Relaxed structures from a DFT study of the reaction Ge-H* + SiMe3(NMe2) → Ge-SiMe3* + HNMe2 (ligand exchange on a hydrogen-ended surface) on Ge(111), with one H on each top Ge atom

They can include metastable forms and reference structures, such as a clean host or a free molecule. Learned potentials proposed many of the starting structures, and made any amorphous part.

A slab (C5Ge54H33NSi), relaxed in r2SCAN+rVV10 with the first 27 atoms held:
94
Lattice="11.9997 0 0 -5.9999 10.3921 0 0 0 27.5" pbc="T T F"
H 0 0 6
H 4 0 6
H 8 0 6
H -2 3.464 6
H 2 3.464 6
H 6 3.464 6
H -4 6.928 6
H 0 6.928 6
H 4 6.928 6
Ge 0 0 7.541
Ge 4 0 7.541
Ge 8 0 7.541
Ge -2 3.464 7.541
Ge 2 3.464 7.541
Ge 6 3.464 7.541
Ge -4 6.928 7.541
Ge 0 6.928 7.541
Ge 4 6.928 7.541
Ge 0 2.309 8.358
Ge 4 2.309 8.358
Ge 8 2.309 8.358
Ge -2 5.773 8.358
Ge 2 5.773 8.358
Ge 6 5.773 8.358
Ge -4 9.237 8.358
Ge 0 9.237 8.358
Ge 4 9.237 8.358
Ge 0.004 2.308 10.795
Ge 4.002 2.306 10.793
Ge 8.004 2.311 10.793
Ge -1.999 5.772 10.796
Ge 2.002 5.771 10.793
Ge 6.004 5.772 10.795
Ge -3.997 9.234 10.796
Ge 0 9.236 10.792
Ge 4.004 9.238 10.791
Ge 2.005 1.15 11.615
Ge 6.007 1.153 11.603
Ge 10.004 1.153 11.609
Ge 0.003 4.617 11.613
Ge 4.004 4.614 11.606
Ge 8.004 4.617 11.62
Ge -1.996 8.08 11.617
Ge 2.004 8.083 11.599
Ge 6.001 8.081 11.611
Ge 6.011 1.153 14.04
Ge 10.008 1.153 14.048
Ge 4.004 4.611 14.043
Ge 2.007 8.082 14.033
Ge 2.008 1.148 14.057
Ge 0.007 4.616 14.055
Ge 8.004 4.626 14.064
Ge -2 8.075 14.06
Ge 6.005 8.075 14.05
Ge -1.993 3.46 14.836
Ge 2.008 3.458 14.834
Ge 6.005 3.458 14.83
Ge 0.015 6.929 14.827
Ge 3.999 6.92 14.819
Ge -5.994 10.385 14.833
Ge -1.981 10.389 14.828
Ge 2.009 10.387 14.825
Ge -4.001 6.931 14.859
H 4.046 0.01 16.37
H -1.98 3.445 16.38
H 5.988 3.441 16.373
H 2.016 3.46 16.377
H 0.056 6.935 16.368
H 3.972 6.906 16.36
H 7.967 6.963 16.404
H -5.997 10.389 16.377
H 2.008 10.379 16.368
H -2.038 6.055 17.481
H 7.927 4.758 17.635
H 5.658 7.945 17.715
H -3.645 9.553 17.815
C -2.277 6.551 18.433
H -1.878 7.564 18.383
C 7.728 5.235 18.606
N -3.708 6.567 18.639
H 6.646 5.266 18.74
C 5.691 7.892 18.806
C -3.711 9.475 18.903
H 5.123 7.013 19.116
H -1.74 6.005 19.224
H 5.167 8.769 19.195
H -2.705 9.588 19.311
H -4.302 10.324 19.257
H 8.151 4.581 19.383
Si -4.54 7.881 19.408
C 7.467 7.729 21.276
H 6.993 6.798 21.596
H -3.513 7.732 21.67
H 6.927 8.553 21.749

A slab (C5Ge54H33NSi), relaxed in r2SCAN+rVV10 with the first 27 atoms held:
94
Lattice="11.9997 0 0 -5.9999 10.3921 0 0 0 27.5" pbc="T T F"
H 0 0 6
H 4 0 6
H 8 0 6
H -2 3.464 6
H 2 3.464 6
H 6 3.464 6
H -4 6.928 6
H 0 6.928 6
H 4 6.928 6
Ge 0 0 7.541
Ge 4 0 7.541
Ge 8 0 7.541
Ge -2 3.464 7.541
Ge 2 3.464 7.541
Ge 6 3.464 7.541
Ge -4 6.928 7.541
Ge 0 6.928 7.541
Ge 4 6.928 7.541
Ge 0 2.309 8.358
Ge 4 2.309 8.358
Ge 8 2.309 8.358
Ge -2 5.773 8.358
Ge 2 5.773 8.358
Ge 6 5.773 8.358
Ge -4 9.237 8.358
Ge 0 9.237 8.358
Ge 4 9.237 8.358
Ge 0.002 2.309 10.793
Ge 4.003 2.309 10.793
Ge 8.001 2.311 10.792
Ge -2 5.773 10.796
Ge 2.002 5.77 10.795
Ge 6.003 5.773 10.796
Ge -3.998 9.235 10.795
Ge -0.001 9.232 10.793
Ge 4.001 9.235 10.791
Ge 6.004 1.149 11.601
Ge 2.004 1.154 11.605
Ge 10.001 1.152 11.601
Ge 0.002 4.617 11.614
Ge 4.005 4.617 11.615
Ge 8.003 4.617 11.617
Ge -1.998 8.08 11.621
Ge 2.002 8.08 11.608
Ge 6.001 8.083 11.612
Ge 6.006 1.146 14.036
Ge 2.006 1.156 14.042
Ge 10.002 1.15 14.036
Ge 2.004 8.077 14.047
Ge 0.003 4.615 14.055
Ge 4.008 4.616 14.057
Ge 8.004 4.623 14.059
Ge -2.007 8.076 14.065
Ge 6.007 8.082 14.051
Ge 0.006 0.005 14.821
Ge 4.006 0.001 14.827
Ge 6.01 3.449 14.826
Ge 2.007 3.461 14.833
Ge 10.004 3.453 14.828
Ge 0.005 6.926 14.835
Ge 4.007 6.928 14.834
Ge 2.007 10.387 14.825
Ge 7.995 6.926 14.858
H 0.006 0.033 16.362
H 4.013 0.027 16.37
H 8.01 -0.001 16.368
H 6.012 3.413 16.367
H 10.016 3.418 16.369
H 2.008 3.452 16.376
H 0.026 6.923 16.379
H 4 6.931 16.377
H 7.953 6.934 16.404
H -2.229 5.69 17.53
H -2.172 8.096 17.613
H 5.903 5.361 17.753
H 5.95 8.494 17.752
H 8.565 4.796 18.461
C -2.781 5.669 18.481
N -3.546 6.886 18.638
C -2.706 8.062 18.573
H -3.302 8.972 18.65
C 5.942 5.411 18.844
C 5.997 8.453 18.843
H 6.36 4.471 19.209
H 4.913 5.471 19.208
H 4.971 8.441 19.219
H 6.458 9.378 19.195
H -2.039 5.527 19.281
Si 6.897 6.915 19.404
H -1.944 8.082 19.368
C 7.015 6.916 21.275
H 7.522 6.02 21.64
H -4.424 7.782 21.636
H 6.025 6.948 21.737

A slab (C3Ge54H26Si), relaxed in r2SCAN+rVV10 with the first 27 atoms held:
84
Lattice="11.9997 0 0 -5.9999 10.3921 0 0 0 27.5" pbc="T T F"
H 0 0 6
H 4 0 6
H 8 0 6
H -2 3.464 6
H 2 3.464 6
H 6 3.464 6
H -4 6.928 6
H 0 6.928 6
H 4 6.928 6
Ge 0 0 7.541
Ge 4 0 7.541
Ge 8 0 7.541
Ge -2 3.464 7.541
Ge 2 3.464 7.541
Ge 6 3.464 7.541
Ge -4 6.928 7.541
Ge 0 6.928 7.541
Ge 4 6.928 7.541
Ge 0 2.309 8.358
Ge 4 2.309 8.358
Ge 8 2.309 8.358
Ge -2 5.773 8.358
Ge 2 5.773 8.358
Ge 6 5.773 8.358
Ge -4 9.237 8.358
Ge 0 9.237 8.358
Ge 4 9.237 8.358
Ge 0.003 2.309 10.792
Ge 4 2.309 10.792
Ge 8.008 2.317 10.792
Ge -1.999 5.777 10.798
Ge 2.002 5.77 10.792
Ge 6.006 5.771 10.798
Ge -4.001 9.233 10.798
Ge -0.008 9.237 10.792
Ge 4.007 9.226 10.793
Ge 10.005 1.144 11.591
Ge 2.002 1.151 11.61
Ge 6.01 1.158 11.59
Ge 0.003 4.618 11.61
Ge 4.005 4.616 11.61
Ge 8.008 4.623 11.632
Ge -2.004 8.081 11.632
Ge 1.996 8.083 11.59
Ge 6.007 8.074 11.632
Ge 10.009 1.137 14.021
Ge 2.004 1.151 14.05
Ge 6.015 1.162 14.02
Ge 0.005 4.615 14.05
Ge 4.004 4.615 14.05
Ge 1.991 8.082 14.021
Ge 8.015 4.643 14.083
Ge -2.023 8.076 14.083
Ge 6.023 8.056 14.083
Ge 4.024 0.016 14.811
Ge 10.014 3.435 14.813
Ge 2.006 3.46 14.831
Ge 6.013 3.462 14.826
Ge 0.001 6.929 14.827
Ge 3.981 6.929 14.813
Ge 2.006 10.388 14.809
Ge 6.004 10.38 14.827
Ge -3.993 6.924 14.98
H 4.07 0.095 16.348
H -1.937 3.356 16.349
H 3.891 6.925 16.349
H 11.986 0.017 16.372
H 5.999 3.427 16.371
H 2.008 3.459 16.374
H 0.039 6.93 16.372
H 2.008 10.387 16.353
Si -3.99 6.923 17.395
H -1.903 5.565 17.626
H 5.793 5.792 17.631
H -3.865 9.408 17.63
H 8.659 4.554 17.798
H 5.632 7.544 17.79
H -2.266 8.676 17.788
C -2.915 5.531 18.032
C 6.267 6.69 18.032
C -3.322 8.551 18.031
H -2.843 5.614 19.121
H 6.301 6.593 19.122
H -3.421 8.57 19.121

A slab (C3Ge54H26Si), relaxed in r2SCAN+rVV10 with the first 27 atoms held:
84
Lattice="11.9997 0 0 -5.9999 10.3921 0 0 0 27.5" pbc="T T F"
H 0 0 6
H 4 0 6
H 8 0 6
H -2 3.464 6
H 2 3.464 6
H 6 3.464 6
H -4 6.928 6
H 0 6.928 6
H 4 6.928 6
Ge 0 0 7.541
Ge 4 0 7.541
Ge 8 0 7.541
Ge -2 3.464 7.541
Ge 2 3.464 7.541
Ge 6 3.464 7.541
Ge -4 6.928 7.541
Ge 0 6.928 7.541
Ge 4 6.928 7.541
Ge 0 2.309 8.358
Ge 4 2.309 8.358
Ge 8 2.309 8.358
Ge -2 5.773 8.358
Ge 2 5.773 8.358
Ge 6 5.773 8.358
Ge -4 9.237 8.358
Ge 0 9.237 8.358
Ge 4 9.237 8.358
Ge 0.003 2.309 10.791
Ge 4.001 2.309 10.791
Ge 7.996 2.316 10.793
Ge -2.003 5.771 10.798
Ge 2.001 5.77 10.791
Ge 6.003 5.777 10.798
Ge -3.995 9.232 10.798
Ge -0.003 9.226 10.793
Ge 4.013 9.237 10.793
Ge 6.002 1.144 11.591
Ge 2.005 1.151 11.608
Ge 9.997 1.158 11.592
Ge 0.001 4.616 11.609
Ge 4.003 4.618 11.608
Ge 7.999 4.622 11.633
Ge -2 8.073 11.633
Ge 2.012 8.083 11.591
Ge 6.011 8.081 11.633
Ge 6.001 1.137 14.021
Ge 2.004 1.151 14.047
Ge 9.995 1.162 14.023
Ge 0.004 4.615 14.048
Ge 4.004 4.616 14.046
Ge 2.019 8.083 14.021
Ge 7.993 4.642 14.084
Ge -2.014 8.057 14.085
Ge 6.034 8.074 14.085
Ge 11.99 0.015 14.814
Ge 5.996 3.436 14.812
Ge 2.006 3.46 14.828
Ge 9.999 3.463 14.827
Ge 0.032 6.928 14.812
Ge 4.011 6.928 14.826
Ge -1.993 10.381 14.825
Ge 2.006 10.388 14.811
Ge -3.994 6.923 14.983
H 5.947 3.359 16.348
H 0.127 6.921 16.348
H 4.021 0.02 16.371
H -0.047 0.094 16.35
H -1.98 3.435 16.372
H 2.008 3.459 16.372
H 3.978 6.921 16.372
H 2.008 10.387 16.354
Si -3.99 6.919 17.4
H -1.763 5.813 17.649
H 5.937 5.549 17.663
H -4.14 9.399 17.663
H 7.382 4.537 17.759
H -1.613 7.569 17.764
H 6.263 8.654 17.768
C 6.963 5.506 18.034
C -2.241 6.717 18.031
C -4.687 8.532 18.038
H 6.927 5.559 19.127
H -2.265 6.647 19.123
H -4.619 8.539 19.131

A slab (C3Ge54H26Si), relaxed in r2SCAN+rVV10 with the first 27 atoms held:
84
Lattice="11.9997 0 0 -5.9999 10.3921 0 0 0 27.5" pbc="T T F"
H 0 0 6
H 4 0 6
H 8 0 6
H -2 3.464 6
H 2 3.464 6
H 6 3.464 6
H -4 6.928 6
H 0 6.928 6
H 4 6.928 6
Ge 0 0 7.541
Ge 4 0 7.541
Ge 8 0 7.541
Ge -2 3.464 7.541
Ge 2 3.464 7.541
Ge 6 3.464 7.541
Ge -4 6.928 7.541
Ge 0 6.928 7.541
Ge 4 6.928 7.541
Ge 0 2.309 8.358
Ge 4 2.309 8.358
Ge 8 2.309 8.358
Ge -2 5.773 8.358
Ge 2 5.773 8.358
Ge 6 5.773 8.358
Ge -4 9.237 8.358
Ge 0 9.237 8.358
Ge 4 9.237 8.358
Ge 0.004 2.309 10.792
Ge 4.001 2.31 10.791
Ge 7.997 2.317 10.793
Ge -2.002 5.771 10.798
Ge 2.003 5.771 10.791
Ge 6.004 5.777 10.798
Ge -3.993 9.233 10.799
Ge -0.002 9.226 10.793
Ge 4.014 9.236 10.793
Ge 6.002 1.144 11.589
Ge 2.006 1.152 11.609
Ge 9.998 1.158 11.59
Ge 0.003 4.616 11.608
Ge 4.004 4.619 11.608
Ge 8 4.622 11.632
Ge -1.999 8.074 11.633
Ge 2.013 8.084 11.59
Ge 6.012 8.081 11.633
Ge 6.002 1.137 14.019
Ge 2.007 1.152 14.049
Ge 9.996 1.162 14.02
Ge 0.007 4.616 14.047
Ge 4.006 4.616 14.047
Ge 2.021 8.084 14.02
Ge 7.995 4.642 14.083
Ge -2.013 8.056 14.085
Ge 6.036 8.075 14.084
Ge -0.009 0.016 14.811
Ge 5.998 3.435 14.81
Ge -1.998 3.463 14.826
Ge 2.008 3.461 14.83
Ge 0.034 6.929 14.811
Ge 4.013 6.929 14.826
Ge -1.99 10.381 14.826
Ge 2.008 10.389 14.808
Ge -3.993 6.922 14.984
H -0.049 0.097 16.348
H 5.951 3.357 16.347
H 0.13 6.924 16.348
H 4.031 0.023 16.371
H -1.975 3.429 16.371
H 2.01 3.461 16.373
H 3.978 6.924 16.371
H 2.009 10.389 16.352
Si -3.991 6.92 17.401
H 5.94 5.544 17.671
H -1.766 5.814 17.662
H -4.147 9.399 17.657
H 7.388 4.537 17.766
H -1.614 7.571 17.752
H 6.257 8.649 17.764
C 6.966 5.505 18.041
C -2.241 6.724 18.033
C -4.693 8.532 18.035
H 6.932 5.559 19.134
H -2.264 6.67 19.126
H -4.624 8.542 19.128

A slab (C3Ge54H26Si), relaxed in r2SCAN+rVV10 with the first 27 atoms held:
84
Lattice="11.9997 0 0 -5.9999 10.3921 0 0 0 27.5" pbc="T T F"
H 0 0 6
H 4 0 6
H 8 0 6
H -2 3.464 6
H 2 3.464 6
H 6 3.464 6
H -4 6.928 6
H 0 6.928 6
H 4 6.928 6
Ge 0 0 7.541
Ge 4 0 7.541
Ge 8 0 7.541
Ge -2 3.464 7.541
Ge 2 3.464 7.541
Ge 6 3.464 7.541
Ge -4 6.928 7.541
Ge 0 6.928 7.541
Ge 4 6.928 7.541
Ge 0 2.309 8.358
Ge 4 2.309 8.358
Ge 8 2.309 8.358
Ge -2 5.773 8.358
Ge 2 5.773 8.358
Ge 6 5.773 8.358
Ge -4 9.237 8.358
Ge 0 9.237 8.358
Ge 4 9.237 8.358
Ge 0.003 2.309 10.792
Ge 3.999 2.308 10.792
Ge 8.007 2.318 10.792
Ge -2 5.777 10.798
Ge 2.001 5.77 10.792
Ge 6.005 5.771 10.798
Ge -4.002 9.233 10.798
Ge -0.009 9.237 10.792
Ge 4.006 9.227 10.792
Ge 10.004 1.145 11.59
Ge 2.001 1.151 11.609
Ge 6.009 1.158 11.589
Ge 0.002 4.619 11.61
Ge 4.004 4.616 11.609
Ge 8.006 4.624 11.632
Ge -2.005 8.081 11.632
Ge 1.995 8.083 11.589
Ge 6.006 8.074 11.631
Ge 10.007 1.138 14.019
Ge 2.003 1.152 14.049
Ge 6.013 1.162 14.019
Ge 0.004 4.616 14.049
Ge 4.003 4.615 14.048
Ge 1.99 8.083 14.018
Ge 8.013 4.644 14.082
Ge -2.025 8.076 14.082
Ge 6.022 8.057 14.082
Ge 4.022 0.015 14.811
Ge 10.012 3.436 14.812
Ge 2.005 3.46 14.83
Ge 6.012 3.462 14.825
Ge 0 6.93 14.825
Ge 3.98 6.93 14.811
Ge 2.005 10.388 14.807
Ge 6.002 10.382 14.825
Ge -3.995 6.925 14.98
H 4.068 0.094 16.347
H -1.939 3.357 16.348
H 3.89 6.927 16.347
H 11.982 0.02 16.37
H 5.996 3.425 16.369
H 2.008 3.459 16.373
H 0.043 6.933 16.369
H 2.007 10.386 16.351
Si -3.994 6.924 17.395
H -1.886 5.596 17.622
H 5.805 5.761 17.621
H -3.903 9.412 17.628
H 8.69 4.566 17.798
H 5.619 7.508 17.796
H -2.296 8.699 17.799
C -2.897 5.549 18.031
C 6.267 6.661 18.03
C -3.353 8.561 18.033
H -2.823 5.634 19.12
H 6.302 6.555 19.119
H -3.461 8.58 19.123

A slab (C3Ge54H26Si), relaxed in r2SCAN+rVV10 with the first 27 atoms held:
84
Lattice="11.9997 0 0 -5.9999 10.3921 0 0 0 27.5" pbc="T T F"
H 0 0 6
H 4 0 6
H 8 0 6
H -2 3.464 6
H 2 3.464 6
H 6 3.464 6
H -4 6.928 6
H 0 6.928 6
H 4 6.928 6
Ge 0 0 7.541
Ge 4 0 7.541
Ge 8 0 7.541
Ge -2 3.464 7.541
Ge 2 3.464 7.541
Ge 6 3.464 7.541
Ge -4 6.928 7.541
Ge 0 6.928 7.541
Ge 4 6.928 7.541
Ge 0 2.309 8.358
Ge 4 2.309 8.358
Ge 8 2.309 8.358
Ge -2 5.773 8.358
Ge 2 5.773 8.358
Ge 6 5.773 8.358
Ge -4 9.237 8.358
Ge 0 9.237 8.358
Ge 4 9.237 8.358
Ge 0.003 2.309 10.792
Ge 4 2.309 10.792
Ge 7.995 2.317 10.792
Ge -2.003 5.772 10.798
Ge 2.002 5.77 10.792
Ge 6.002 5.777 10.798
Ge -3.995 9.233 10.799
Ge -0.004 9.226 10.793
Ge 4.012 9.237 10.793
Ge 6.001 1.144 11.59
Ge 2.004 1.151 11.609
Ge 9.996 1.159 11.59
Ge 0.001 4.616 11.61
Ge 4.004 4.618 11.61
Ge 7.999 4.623 11.631
Ge -2.001 8.074 11.633
Ge 2.011 8.083 11.59
Ge 6.01 8.082 11.632
Ge 6 1.137 14.02
Ge 2.004 1.152 14.049
Ge 9.994 1.163 14.02
Ge 0.005 4.616 14.049
Ge 4.005 4.616 14.05
Ge 2.019 8.083 14.021
Ge 7.994 4.643 14.082
Ge -2.014 8.057 14.084
Ge 6.034 8.076 14.084
Ge 11.987 0.017 14.812
Ge 5.998 3.435 14.812
Ge 2.006 3.461 14.83
Ge 9.999 3.463 14.825
Ge 0.031 6.93 14.813
Ge 4.012 6.93 14.827
Ge -1.993 10.381 14.826
Ge 2.006 10.388 14.808
Ge -3.994 6.923 14.981
H -0.055 0.098 16.348
H 5.954 3.356 16.348
H 0.124 6.925 16.35
H 4.027 0.019 16.371
H 10.018 3.431 16.37
H 2.008 3.46 16.373
H 3.977 6.929 16.372
H 2.009 10.387 16.352
Si -3.997 6.925 17.397
H 5.934 5.541 17.625
H -4.15 9.408 17.636
H -1.776 5.812 17.662
H 7.383 4.549 17.807
H -1.623 7.568 17.774
H 6.256 8.66 17.766
C 6.944 5.522 18.035
C -2.254 6.718 18.039
C -4.69 8.544 18.026
H 6.866 5.608 19.124
H -2.287 6.652 19.131
H -4.609 8.562 19.117
